Relaxed point defects in Sr3Al2O6 (I4/mmm)

Each is one defect in a periodic cell, named by the atoms that it adds and removes. Nearby atoms may have rearranged, and its site needn't be the most stable one. Unless it was free, the lattice is the bulk crystal's, which may come from another functional.

One O vacancy (Al18O53Sr27, charge +2), loosely relaxed in r2SCAN:
98
Lattice="11.2493 0 0 0 11.2493 0 5.6246 5.6246 10.087" pbc="T T T"
O 3.864 1.876 1.745
O 7.384 1.875 1.745
O 1.727 3.531 1.675
O 9.528 3.524 1.674
O 5.624 3.792 1.748
O 3.667 5.577 1.727
O 7.585 5.577 1.725
O 11.248 5.579 1.692
O 5.623 7.5 1.698
O 3.665 9.423 1.725
O 7.581 9.421 1.727
O 11.25 9.42 1.691
O 5.624 11.208 1.746
O 1.725 11.472 1.676
O 9.523 11.466 1.674
O 1.832 7.499 1.768
O 9.416 7.501 1.768
Al 5.624 1.875 2.141
Al 1.832 5.644 2.097
Al 5.624 5.619 2.075
Al 9.417 5.647 2.097
Al 1.832 9.354 2.097
Al 5.624 9.381 2.075
Al 9.417 9.358 2.096
Al 2.169 1.877 2.169
Al 9.08 1.872 2.167
Sr 11.253 3.743 3.737
Sr 7.462 3.802 3.747
Sr 3.737 7.501 3.685
Sr 7.509 7.498 3.685
Sr 11.25 7.502 3.722
Sr 3.791 11.199 3.748
Sr 11.245 11.255 3.735
Sr 3.783 3.8 3.751
Sr 7.462 11.201 3.75
O 9.412 5.566 3.879
O 13.087 5.568 3.879
O 5.622 5.652 3.867
O 5.624 9.347 3.868
O 9.408 9.432 3.878
O 13.088 9.435 3.879
O 5.624 13.127 3.928
O 9.378 13.125 3.9
O 13.119 13.122 3.903
O 11.247 3.742 6.202
O 3.758 3.757 6.193
O 7.499 3.757 6.193
O 3.741 7.498 6.176
O 7.51 7.503 6.179
O 11.252 7.5 6.198
O 3.753 11.247 6.193
O 7.496 11.243 6.194
O 11.255 11.26 6.202
Sr 5.627 5.647 6.398
Sr 9.381 5.624 6.418
Sr 13.119 5.617 6.416
Sr 5.622 9.356 6.4
Sr 9.384 9.382 6.417
Sr 13.121 9.378 6.418
Sr 5.627 13.124 6.42
Sr 9.376 13.121 6.422
Sr 13.124 13.131 6.423
Al 7.518 7.501 7.974
Al 11.25 7.501 7.994
Al 14.983 7.501 7.971
Al 7.508 11.252 7.984
Al 11.251 11.258 7.997
Al 14.994 11.252 7.984
Al 7.508 14.999 7.983
Al 11.251 14.993 7.997
Al 14.993 14.999 7.984
O 7.506 5.627 8.334
O 14.996 5.628 8.335
O 7.505 9.375 8.336
O 14.995 9.375 8.336
O 7.498 13.126 8.348
O 15.004 13.126 8.348
O 11.25 5.624 8.368
O 5.626 7.5 8.359
O 9.378 7.503 8.36
O 13.123 7.5 8.36
O 11.252 9.379 8.369
O 5.626 11.245 8.358
O 9.375 11.254 8.365
O 13.128 11.255 8.364
O 11.251 13.126 8.382
O 5.626 15.008 8.356
O 9.375 14.997 8.363
O 13.127 14.997 8.365
Sr 5.627 5.605 9.976
Sr 5.624 9.397 9.976
Sr 9.376 5.626 10.06
Sr 13.123 5.625 10.06
Sr 9.378 9.376 10.06
Sr 13.125 9.375 10.062
Sr 5.626 13.126 10.061
Sr 9.347 13.124 10.079
Sr 13.152 13.125 10.079

One O vacancy (Al18O53Sr27), relaxed in r2SCAN:
98
Lattice="11.2493 0 0 0 11.2493 0 5.6246 5.6246 10.087" pbc="T T T"
Sr 3.747 7.499 0.001
Sr 7.502 7.499 0.001
O 3.788 1.874 1.734
O 7.459 1.874 1.735
O 5.624 3.756 1.736
O 3.738 5.614 1.735
O 7.509 5.614 1.735
O 11.248 5.635 1.741
O 1.876 7.498 1.739
O 5.624 7.499 1.729
O 9.371 7.499 1.739
O 3.737 9.383 1.733
O 7.509 9.384 1.735
O 11.249 9.363 1.739
O 5.623 11.241 1.736
O 1.835 3.743 1.75
O 9.413 3.743 1.753
O 1.835 11.255 1.752
O 9.414 11.255 1.75
Al 1.982 1.874 2.054
Al 5.623 1.875 2.106
Al 9.265 1.875 2.055
Al 1.864 5.635 2.106
Al 5.624 5.619 2.097
Al 9.382 5.635 2.107
Al 1.865 9.363 2.106
Al 5.623 9.379 2.096
Al 9.383 9.362 2.106
Sr 3.753 3.767 3.699
Sr 7.494 3.763 3.7
Sr 11.249 3.755 3.702
Sr 3.747 7.499 3.691
Sr 7.501 7.5 3.691
Sr 11.247 7.499 3.702
Sr 3.752 11.232 3.698
Sr 7.494 11.234 3.699
Sr 11.249 11.244 3.701
O 5.624 5.629 3.893
O 9.374 5.627 3.902
O 13.121 5.628 3.901
O 5.623 9.369 3.892
O 9.375 9.372 3.901
O 13.122 9.37 3.901
O 5.621 13.124 3.899
O 9.389 13.122 3.857
O 13.108 13.124 3.856
O 3.741 3.742 6.188
O 7.51 3.744 6.188
O 11.25 3.743 6.197
O 3.729 7.5 6.191
O 7.521 7.5 6.192
O 11.251 7.5 6.2
O 3.741 11.258 6.188
O 7.51 11.257 6.188
O 11.25 11.256 6.197
Sr 5.624 5.63 6.41
Sr 9.375 5.629 6.408
Sr 13.125 5.629 6.407
Sr 5.624 9.369 6.41
Sr 9.375 9.37 6.407
Sr 13.125 9.371 6.407
Sr 5.626 13.124 6.402
Sr 9.375 13.125 6.398
Sr 13.123 13.124 6.398
Al 7.499 7.5 7.995
Al 11.25 7.5 7.994
Al 15.001 7.5 7.995
Al 7.5 11.252 7.984
Al 11.25 11.253 7.993
Al 14.999 11.252 7.984
Al 7.501 14.997 7.984
Al 11.25 14.996 7.993
Al 14.999 14.997 7.984
O 7.503 5.617 8.345
O 14.996 5.617 8.345
O 5.625 7.501 8.291
O 7.503 9.383 8.346
O 14.996 9.383 8.346
O 5.625 11.254 8.337
O 5.625 14.996 8.337
O 11.25 5.622 8.361
O 9.381 7.501 8.36
O 13.119 7.5 8.36
O 11.25 9.379 8.362
O 9.376 11.253 8.356
O 13.124 11.253 8.357
O 7.501 13.125 8.358
O 11.249 13.125 8.36
O 14.999 13.125 8.358
O 9.376 14.997 8.357
O 13.123 14.997 8.356
Sr 5.625 5.62 10.073
Sr 9.369 5.621 10.078
Sr 13.13 5.621 10.078
Sr 5.625 9.38 10.074
Sr 9.369 9.379 10.079
Sr 13.129 9.379 10.078
Sr 5.624 13.124 10.084

One O vacancy (Al18O53Sr27, charge -2), relaxed in r2SCAN:
98
Lattice="11.2493 0 0 0 11.2493 0 5.6246 5.6246 10.087" pbc="T T T"
Sr 0.001 0.058 0.001
Sr 0 3.693 0.002
Sr 0 7.499 0
Sr 3.758 7.499 0.005
Sr 7.492 7.499 0.003
O 5.625 3.757 1.744
O 3.751 5.627 1.74
O 7.497 5.626 1.74
O 1.892 7.499 1.723
O 5.625 7.499 1.734
O 9.354 7.498 1.724
O 3.751 9.371 1.741
O 7.497 9.372 1.737
O 5.625 11.24 1.743
O 3.819 1.875 1.778
O 7.431 1.874 1.776
O 1.849 3.822 1.829
O 9.399 3.822 1.825
O 11.248 5.668 1.764
O 11.247 9.329 1.763
O 1.847 11.175 1.824
O 9.398 11.178 1.827
Al 1.973 1.876 1.9
Al 9.276 1.875 1.902
Al 5.625 1.874 2.127
Al 5.624 5.617 2.097
Al 1.867 5.654 2.123
Al 9.38 5.654 2.123
Al 1.867 9.344 2.122
Al 9.38 9.345 2.122
Al 5.624 9.381 2.097
Sr 3.727 3.744 3.672
Sr 7.524 3.753 3.676
Sr 11.247 3.753 3.678
Sr 3.755 7.499 3.713
Sr 7.49 7.5 3.716
Sr 11.251 7.499 3.718
Sr 7.524 11.244 3.674
Sr 11.248 11.247 3.678
Sr 3.725 11.255 3.672
O 9.434 13.125 3.774
O 13.055 13.123 3.774
O 5.622 5.63 3.9
O 9.363 5.683 3.925
O 13.135 5.681 3.925
O 9.364 9.314 3.924
O 13.135 9.319 3.924
O 5.622 9.369 3.899
O 5.629 13.123 3.922
O 3.726 3.708 6.174
O 7.524 3.707 6.175
O 11.25 3.743 6.193
O 3.717 7.501 6.23
O 7.532 7.498 6.234
O 11.249 7.5 6.192
O 3.727 11.289 6.174
O 7.524 11.294 6.174
O 11.25 11.256 6.192
Sr 5.627 5.647 6.431
Sr 9.358 5.646 6.422
Sr 13.137 5.646 6.422
Sr 5.628 9.352 6.431
Sr 9.358 9.353 6.421
Sr 13.137 9.353 6.422
Sr 5.624 13.124 6.391
Sr 9.386 13.125 6.373
Sr 13.113 13.124 6.374
Al 11.249 7.5 7.987
Al 11.25 11.245 7.995
Al 7.5 11.261 7.975
Al 15 11.261 7.975
Al 7.5 14.988 7.975
Al 11.25 15.004 7.995
Al 14.999 14.989 7.975
Al 7.49 7.5 8.093
Al 15.007 7.499 8.086
O 5.623 7.5 8.22
O 7.503 5.58 8.3
O 14.996 5.582 8.298
O 9.409 7.5 8.332
O 13.092 7.5 8.332
O 7.504 9.42 8.299
O 14.996 9.418 8.302
O 5.625 11.27 8.316
O 5.624 14.979 8.317
O 11.249 5.619 8.362
O 11.25 9.381 8.362
O 9.38 11.259 8.351
O 13.12 11.259 8.351
O 7.509 13.125 8.365
O 11.249 13.125 8.35
O 14.991 13.124 8.365
O 9.38 14.991 8.352
O 13.12 14.99 8.351
Sr 9.323 5.649 10.084
Sr 13.174 5.648 10.083
Sr 9.323 9.35 10.085
Sr 13.175 9.351 10.083

One O vacancy (Al18O53Sr27, charge -1, atomic moments summing to 0.3 μB), relaxed in r2SCAN:
98
Lattice="11.2493 0 0 0 11.2493 0 5.6246 5.6246 10.087" pbc="T T T"
Sr 3.751 7.499 0.003
Sr 7.498 7.499 0.002
O 5.623 3.757 1.738
O 3.744 5.617 1.735
O 7.503 5.617 1.736
O 11.248 5.65 1.745
O 1.883 7.499 1.732
O 5.624 7.499 1.729
O 9.363 7.498 1.732
O 11.249 9.347 1.745
O 3.743 9.38 1.734
O 7.504 9.38 1.735
O 5.623 11.24 1.737
O 3.808 1.875 1.762
O 7.439 1.874 1.761
O 1.839 3.783 1.796
O 9.41 3.783 1.796
O 1.838 11.216 1.795
O 9.41 11.216 1.795
Al 1.984 1.875 1.977
Al 9.264 1.875 1.977
Al 5.624 1.874 2.119
Al 1.864 5.642 2.115
Al 5.624 5.618 2.096
Al 9.383 5.641 2.114
Al 1.865 9.356 2.114
Al 5.623 9.38 2.096
Al 9.383 9.356 2.113
Sr 3.739 3.756 3.686
Sr 7.509 3.755 3.687
Sr 11.249 3.754 3.69
Sr 3.751 7.499 3.703
Sr 7.497 7.499 3.702
Sr 11.248 7.499 3.71
Sr 3.738 11.242 3.686
Sr 7.509 11.243 3.686
Sr 11.249 11.245 3.69
O 9.412 13.124 3.813
O 13.085 13.124 3.813
O 5.623 5.629 3.895
O 9.369 5.656 3.912
O 13.127 5.657 3.913
O 9.369 9.342 3.912
O 13.128 9.341 3.912
O 5.623 9.37 3.895
O 5.623 13.124 3.913
O 3.735 3.721 6.182
O 7.516 3.723 6.181
O 11.25 3.742 6.196
O 3.721 7.5 6.214
O 7.528 7.499 6.214
O 11.25 7.5 6.194
O 3.735 11.278 6.181
O 7.516 11.278 6.181
O 11.25 11.257 6.196
Sr 5.625 5.641 6.422
Sr 9.366 5.639 6.415
Sr 13.133 5.638 6.415
Sr 5.624 9.358 6.421
Sr 9.366 9.361 6.415
Sr 13.133 9.361 6.415
Sr 5.625 13.124 6.396
Sr 9.381 13.125 6.386
Sr 13.118 13.124 6.387
Al 7.495 7.5 8.045
Al 11.249 7.5 7.989
Al 15.003 7.499 8.046
Al 11.25 11.249 7.995
Al 7.5 11.257 7.979
Al 15 11.257 7.98
Al 7.5 14.992 7.979
Al 11.25 15.001 7.995
Al 14.999 14.993 7.98
O 5.625 7.5 8.249
O 7.502 5.595 8.317
O 14.997 5.595 8.318
O 9.398 7.5 8.34
O 13.102 7.5 8.339
O 7.503 9.405 8.318
O 14.997 9.405 8.319
O 5.625 11.261 8.332
O 5.625 14.989 8.333
O 11.25 5.62 8.365
O 11.25 9.381 8.365
O 9.378 11.256 8.356
O 13.122 11.256 8.357
O 7.504 13.125 8.361
O 11.249 13.125 8.357
O 14.996 13.125 8.362
O 9.378 14.994 8.357
O 13.121 14.993 8.357
Sr 9.34 5.643 10.08
Sr 13.158 5.643 10.081
Sr 5.625 5.665 10.075
Sr 5.625 9.335 10.075
Sr 9.34 9.356 10.08
Sr 13.158 9.356 10.08
Sr 5.624 13.124 10.086

One O vacancy (Al18O53Sr27, charge +1, atomic moments summing to 0.4 μB), relaxed in r2SCAN:
98
Lattice="11.2493 0 0 0 11.2493 0 5.6246 5.6246 10.087" pbc="T T T"
O 3.821 1.874 1.737
O 7.426 1.874 1.737
O 1.802 3.656 1.722
O 9.445 3.656 1.723
O 5.623 3.771 1.741
O 3.708 5.598 1.731
O 7.538 5.598 1.731
O 11.248 5.601 1.714
O 5.623 7.499 1.716
O 3.708 9.399 1.73
O 7.538 9.399 1.73
O 11.248 9.396 1.713
O 5.623 11.226 1.74
O 1.802 11.341 1.723
O 9.446 11.341 1.722
O 1.855 7.498 1.754
O 9.392 7.499 1.754
Al 2.072 1.874 2.11
Al 5.623 1.874 2.119
Al 9.175 1.875 2.109
Al 1.851 5.626 2.099
Al 5.623 5.619 2.089
Al 9.395 5.626 2.099
Al 1.851 9.372 2.098
Al 5.623 9.379 2.089
Al 9.396 9.372 2.098
Sr 3.77 3.783 3.724
Sr 7.477 3.782 3.724
Sr 11.248 3.758 3.726
Sr 3.741 7.499 3.685
Sr 7.506 7.499 3.685
Sr 11.248 7.499 3.704
Sr 3.77 11.215 3.724
Sr 7.477 11.216 3.724
Sr 11.248 11.24 3.725
O 5.623 5.639 3.884
O 9.388 5.597 3.888
O 13.108 5.597 3.888
O 5.623 9.36 3.884
O 9.388 9.402 3.888
O 13.108 9.401 3.888
O 5.623 13.124 3.91
O 9.39 13.123 3.875
O 13.106 13.123 3.875
O 11.25 3.738 6.202
O 3.751 3.752 6.193
O 7.501 3.753 6.193
O 3.73 7.5 6.184
O 7.521 7.5 6.184
O 11.25 7.5 6.196
O 3.75 11.248 6.193
O 7.5 11.248 6.193
O 11.25 11.261 6.202
Sr 5.625 5.639 6.406
Sr 9.381 5.623 6.406
Sr 13.119 5.623 6.406
Sr 5.625 9.361 6.406
Sr 9.381 9.376 6.406
Sr 13.119 9.377 6.406
Sr 5.626 13.124 6.412
Sr 9.371 13.125 6.411
Sr 13.128 13.125 6.412
Al 7.509 7.5 7.982
Al 11.25 7.5 7.99
Al 14.991 7.5 7.982
Al 14.998 11.25 7.986
Al 7.502 11.25 7.986
Al 11.25 11.256 7.996
Al 7.502 14.999 7.986
Al 11.25 14.993 7.996
Al 14.998 14.999 7.986
O 7.506 5.625 8.346
O 14.994 5.625 8.346
O 5.626 7.5 8.318
O 7.506 9.376 8.347
O 14.994 9.376 8.347
O 11.25 5.622 8.361
O 9.38 7.5 8.359
O 13.12 7.5 8.359
O 11.25 9.379 8.361
O 5.625 11.245 8.354
O 9.374 11.253 8.359
O 13.126 11.253 8.36
O 7.496 13.125 8.353
O 11.25 13.125 8.369
O 15.004 13.125 8.353
O 5.625 15.004 8.354
O 9.374 14.996 8.36
O 13.126 14.996 8.36
Sr 5.625 5.62 10.032
Sr 5.624 9.38 10.033
Sr 9.378 5.619 10.066
Sr 13.121 5.619 10.067
Sr 9.378 9.38 10.067
Sr 13.12 9.38 10.067
Sr 5.624 13.124 10.079
Sr 9.361 13.124 10.086
Sr 13.137 13.124 10.086

One O vacancy (Al18O53Sr27, charge +2), relaxed in HSE06:
98
Lattice="11.2493 0 0 0 11.2493 0 5.6246 5.6246 10.087" pbc="T T T"
O 3.871 1.876 1.744
O 7.379 1.874 1.747
O 1.712 3.517 1.661
O 9.544 3.507 1.662
O 5.626 3.806 1.746
O 3.657 5.582 1.725
O 7.597 5.581 1.724
O 11.249 5.578 1.689
O 5.626 7.499 1.699
O 3.655 9.418 1.722
O 7.593 9.418 1.725
O 11.252 9.422 1.689
O 5.624 11.194 1.747
O 1.71 11.49 1.662
O 9.538 11.48 1.663
O 1.827 7.498 1.768
O 9.424 7.503 1.769
Al 5.625 1.876 2.149
Al 5.625 5.621 2.091
Al 1.83 5.657 2.105
Al 9.421 5.662 2.105
Al 1.831 9.34 2.105
Al 9.42 9.346 2.105
Al 5.624 9.379 2.09
Al 2.17 1.878 2.162
Al 9.081 1.871 2.163
Sr 7.463 3.811 3.75
Sr 11.249 3.754 3.737
Sr 3.739 7.501 3.692
Sr 7.511 7.5 3.692
Sr 11.249 7.502 3.738
Sr 3.787 11.189 3.749
Sr 11.251 11.245 3.738
Sr 3.787 3.812 3.75
Sr 7.46 11.19 3.751
O 9.415 5.569 3.88
O 13.085 5.569 3.88
O 5.624 5.664 3.877
O 5.624 9.336 3.877
O 9.413 9.433 3.881
O 13.086 9.431 3.88
O 5.622 13.126 3.929
O 9.37 13.122 3.899
O 13.13 13.127 3.898
O 11.251 3.739 6.206
O 3.753 3.757 6.187
O 7.496 3.756 6.187
O 3.739 7.499 6.18
O 7.512 7.502 6.18
O 11.251 7.499 6.199
O 3.752 11.246 6.187
O 7.496 11.245 6.188
O 11.253 11.264 6.206
Sr 5.627 5.64 6.41
Sr 9.384 5.618 6.418
Sr 13.114 5.617 6.418
Sr 5.624 9.361 6.409
Sr 9.387 9.384 6.418
Sr 13.115 9.383 6.418
Sr 5.625 13.125 6.42
Sr 9.376 13.125 6.422
Sr 13.124 13.126 6.422
Al 7.519 7.501 7.972
Al 11.25 7.5 7.99
Al 14.981 7.5 7.972
Al 7.505 11.252 7.973
Al 11.251 11.259 7.997
Al 14.994 11.252 7.973
Al 7.506 14.999 7.973
Al 11.25 14.991 7.997
Al 14.994 14.999 7.973
O 7.509 5.627 8.335
O 14.992 5.626 8.335
O 7.509 9.376 8.335
O 14.991 9.375 8.333
O 15.003 13.126 8.35
O 11.249 5.622 8.37
O 5.625 7.501 8.361
O 9.379 7.501 8.365
O 13.12 7.5 8.366
O 11.251 9.38 8.37
O 5.624 11.248 8.358
O 9.371 11.253 8.363
O 13.129 11.253 8.366
O 7.496 13.125 8.351
O 11.25 13.126 8.386
O 5.625 15.003 8.357
O 9.371 14.998 8.363
O 13.128 14.998 8.365
Sr 5.626 5.598 9.968
Sr 5.625 9.404 9.968
Sr 9.373 5.624 10.062
Sr 13.125 5.623 10.061
Sr 9.375 9.378 10.061
Sr 13.128 9.377 10.062
Sr 5.625 13.126 10.054
Sr 9.354 13.125 10.071
Sr 13.146 13.125 10.072

One O vacancy (Al18O53Sr27, charge +1, atomic moments summing to 0.3 μB), relaxed in HSE06:
98
Lattice="11.2493 0 0 0 11.2493 0 5.6246 5.6246 10.087" pbc="T T T"
O 3.827 1.874 1.737
O 7.421 1.875 1.739
O 1.794 3.651 1.72
O 9.454 3.651 1.721
O 5.624 3.776 1.746
O 3.708 5.6 1.733
O 7.541 5.599 1.734
O 11.249 5.598 1.711
O 5.625 7.499 1.717
O 3.708 9.399 1.732
O 7.541 9.399 1.734
O 11.25 9.4 1.71
O 5.624 11.223 1.747
O 1.794 11.348 1.72
O 9.454 11.348 1.72
O 1.853 7.499 1.757
O 9.396 7.499 1.757
Al 2.081 1.875 2.116
Al 5.623 1.875 2.134
Al 9.167 1.875 2.117
Al 1.852 5.625 2.107
Al 5.624 5.622 2.098
Al 9.397 5.625 2.107
Al 1.853 9.374 2.106
Al 5.624 9.377 2.098
Al 9.397 9.373 2.106
Sr 3.771 3.788 3.726
Sr 7.476 3.787 3.726
Sr 11.249 3.76 3.724
Sr 3.74 7.499 3.684
Sr 7.509 7.5 3.684
Sr 11.249 7.5 3.699
Sr 3.772 11.212 3.725
Sr 7.476 11.212 3.725
Sr 11.249 11.24 3.723
O 5.623 5.64 3.89
O 9.391 5.595 3.894
O 13.107 5.595 3.893
O 5.623 9.359 3.89
O 9.391 9.405 3.893
O 13.108 9.405 3.892
O 5.622 13.125 3.921
O 9.388 13.123 3.877
O 13.11 13.124 3.877
O 11.251 3.737 6.195
O 3.751 3.753 6.189
O 7.497 3.754 6.188
O 3.729 7.499 6.185
O 7.521 7.499 6.184
O 11.251 7.499 6.192
O 3.751 11.247 6.188
O 7.498 11.246 6.187
O 11.251 11.261 6.194
Sr 5.624 5.641 6.41
Sr 9.38 5.623 6.412
Sr 13.119 5.623 6.412
Sr 5.624 9.358 6.41
Sr 9.38 9.375 6.412
Sr 13.119 9.375 6.412
Sr 5.624 13.124 6.414
Sr 9.369 13.124 6.413
Sr 13.129 13.124 6.413
Al 7.509 7.499 7.979
Al 11.25 7.499 7.983
Al 14.99 7.499 7.98
Al 7.5 11.25 7.977
Al 11.249 11.256 7.986
Al 14.997 11.25 7.978
Al 7.501 14.998 7.977
Al 11.25 14.992 7.986
Al 14.997 14.998 7.978
O 7.505 5.623 8.345
O 14.994 5.623 8.345
O 5.625 7.5 8.316
O 7.504 9.376 8.344
O 14.993 9.376 8.344
O 11.249 5.619 8.358
O 9.381 7.5 8.359
O 13.117 7.499 8.361
O 11.249 9.38 8.357
O 5.624 11.243 8.351
O 9.372 11.253 8.354
O 13.125 11.253 8.357
O 7.494 13.124 8.351
O 11.249 13.124 8.367
O 15.003 13.124 8.351
O 5.624 15.005 8.351
O 9.373 14.995 8.355
O 13.125 14.996 8.358
Sr 5.624 5.62 10.024
Sr 5.625 9.38 10.024
Sr 9.378 5.619 10.065
Sr 13.12 5.619 10.066
Sr 9.378 9.38 10.065
Sr 13.12 9.38 10.065
Sr 5.624 13.124 10.078
Sr 9.361 13.124 10.084
Sr 13.138 13.124 10.085

One O vacancy (Al18O53Sr27), relaxed in HSE06:
98
Lattice="11.2493 0 0 0 11.2493 0 5.6246 5.6246 10.087" pbc="T T T"
Sr 3.747 7.499 0.002
Sr 7.502 7.499 0.002
O 3.786 1.875 1.732
O 7.462 1.875 1.734
O 1.831 3.745 1.747
O 9.419 3.746 1.749
O 5.624 3.758 1.736
O 3.741 5.614 1.735
O 7.509 5.614 1.737
O 11.249 5.635 1.738
O 1.877 7.499 1.74
O 5.625 7.5 1.731
O 9.372 7.499 1.739
O 3.74 9.385 1.733
O 7.508 9.385 1.736
O 11.25 9.364 1.737
O 5.624 11.242 1.737
O 1.831 11.254 1.75
O 9.419 11.254 1.748
Al 1.977 1.875 2.064
Al 5.624 1.876 2.117
Al 9.271 1.876 2.063
Al 1.866 5.635 2.113
Al 5.625 5.622 2.105
Al 9.383 5.634 2.114
Al 1.867 9.364 2.113
Al 5.623 9.378 2.105
Al 9.383 9.364 2.113
Sr 3.753 3.767 3.697
Sr 7.495 3.765 3.697
Sr 11.249 3.759 3.699
Sr 3.748 7.499 3.689
Sr 7.501 7.5 3.689
Sr 11.248 7.5 3.697
Sr 3.752 11.233 3.696
Sr 7.495 11.234 3.695
Sr 11.249 11.242 3.698
O 5.624 5.628 3.898
O 9.374 5.628 3.906
O 13.123 5.628 3.905
O 5.622 9.371 3.898
O 9.375 9.371 3.905
O 13.124 9.371 3.905
O 5.621 13.125 3.907
O 9.388 13.123 3.861
O 13.111 13.125 3.862
O 3.741 3.742 6.186
O 7.508 3.744 6.185
O 11.251 3.742 6.191
O 3.727 7.499 6.193
O 7.521 7.498 6.192
O 11.251 7.499 6.197
O 3.741 11.258 6.185
O 7.507 11.256 6.184
O 11.251 11.256 6.19
Sr 5.624 5.632 6.414
Sr 9.374 5.63 6.411
Sr 13.125 5.629 6.412
Sr 5.624 9.366 6.414
Sr 9.374 9.368 6.411
Sr 13.125 9.369 6.411
Sr 5.625 13.124 6.404
Sr 9.374 13.124 6.401
Sr 13.123 13.124 6.402
Al 7.498 7.499 7.992
Al 11.25 7.499 7.987
Al 15 7.499 7.993
Al 7.499 11.252 7.976
Al 11.249 11.253 7.983
Al 14.998 11.252 7.977
Al 7.5 14.996 7.976
Al 11.25 14.995 7.984
Al 14.998 14.996 7.977
O 7.501 5.616 8.346
O 14.996 5.616 8.346
O 5.625 7.5 8.29
O 7.501 9.383 8.345
O 14.996 9.383 8.345
O 5.624 11.253 8.336
O 5.624 14.995 8.336
O 11.249 5.62 8.359
O 9.381 7.499 8.361
O 13.117 7.5 8.363
O 11.249 9.379 8.358
O 9.375 11.252 8.352
O 13.122 11.253 8.356
O 7.5 13.124 8.357
O 11.248 13.124 8.359
O 14.998 13.124 8.356
O 9.376 14.996 8.353
O 13.122 14.996 8.356
Sr 5.624 5.622 10.07
Sr 9.368 5.621 10.076
Sr 13.131 5.621 10.077
Sr 5.624 9.377 10.07
Sr 9.368 9.379 10.075
Sr 13.13 9.378 10.076
Sr 5.624 13.124 10.085

One O vacancy (Al18O53Sr27, charge -1, atomic moments summing to 0.3 μB), relaxed in HSE06:
98
Lattice="11.2493 0 0 0 11.2493 0 5.6246 5.6246 10.087" pbc="T T T"
Sr -0.001 7.5 0
Sr 3.751 7.499 0.002
Sr 7.498 7.499 0.003
O 5.624 3.76 1.74
O 3.747 5.622 1.737
O 7.501 5.622 1.739
O 11.249 5.651 1.748
O 1.886 7.499 1.734
O 5.625 7.5 1.732
O 9.363 7.499 1.733
O 11.249 9.348 1.748
O 3.747 9.377 1.737
O 7.502 9.378 1.738
O 5.625 11.239 1.74
O 3.806 1.874 1.759
O 7.442 1.875 1.76
O 1.84 3.791 1.794
O 9.408 3.792 1.794
O 1.84 11.207 1.796
O 9.409 11.208 1.796
Al 1.977 1.875 1.977
Al 9.272 1.875 1.979
Al 5.624 1.875 2.128
Al 1.866 5.644 2.123
Al 5.624 5.62 2.106
Al 9.382 5.644 2.124
Al 1.867 9.354 2.124
Al 5.623 9.379 2.106
Al 9.383 9.355 2.124
Sr 3.737 3.757 3.682
Sr 7.511 3.757 3.682
Sr 11.249 3.753 3.683
Sr 3.754 7.499 3.699
Sr 7.494 7.5 3.699
Sr 11.249 7.499 3.707
Sr 3.736 11.243 3.681
Sr 7.511 11.243 3.681
Sr 11.249 11.247 3.683
O 9.414 13.124 3.813
O 13.083 13.124 3.811
O 5.623 5.63 3.903
O 9.368 5.66 3.92
O 13.13 5.66 3.919
O 9.368 9.339 3.92
O 13.131 9.339 3.919
O 5.622 9.37 3.902
O 5.622 13.125 3.919
O 3.733 3.723 6.177
O 7.516 3.724 6.177
O 11.251 3.74 6.188
O 3.72 7.499 6.21
O 7.529 7.498 6.211
O 11.251 7.499 6.194
O 3.733 11.276 6.176
O 7.516 11.276 6.176
O 11.25 11.259 6.187
Sr 5.625 5.641 6.424
Sr 9.367 5.638 6.419
Sr 13.132 5.638 6.419
Sr 5.624 9.357 6.424
Sr 9.367 9.36 6.419
Sr 13.132 9.361 6.418
Sr 5.624 13.124 6.399
Sr 9.38 13.124 6.389
Sr 13.118 13.124 6.389
Al 7.495 7.499 8.037
Al 11.25 7.499 7.985
Al 15.003 7.499 8.036
Al 11.249 11.249 7.984
Al 7.499 11.257 7.971
Al 14.999 11.257 7.971
Al 7.499 14.992 7.972
Al 11.25 14.999 7.984
Al 14.999 14.992 7.972
O 5.625 7.5 8.246
O 7.502 5.595 8.321
O 14.997 5.595 8.32
O 9.397 7.499 8.342
O 13.103 7.5 8.345
O 7.501 9.404 8.318
O 14.996 9.405 8.319
O 5.624 11.258 8.331
O 5.624 14.991 8.332
O 11.249 5.617 8.362
O 11.249 9.382 8.361
O 9.378 11.255 8.352
O 13.12 11.255 8.354
O 7.503 13.124 8.36
O 11.249 13.124 8.355
O 14.994 13.124 8.359
O 9.379 14.994 8.353
O 13.121 14.994 8.355
Sr 9.343 5.637 10.08
Sr 13.155 5.637 10.081
Sr 5.625 5.669 10.081
Sr 5.625 9.33 10.08
Sr 9.343 9.362 10.08
Sr 13.154 9.363 10.08
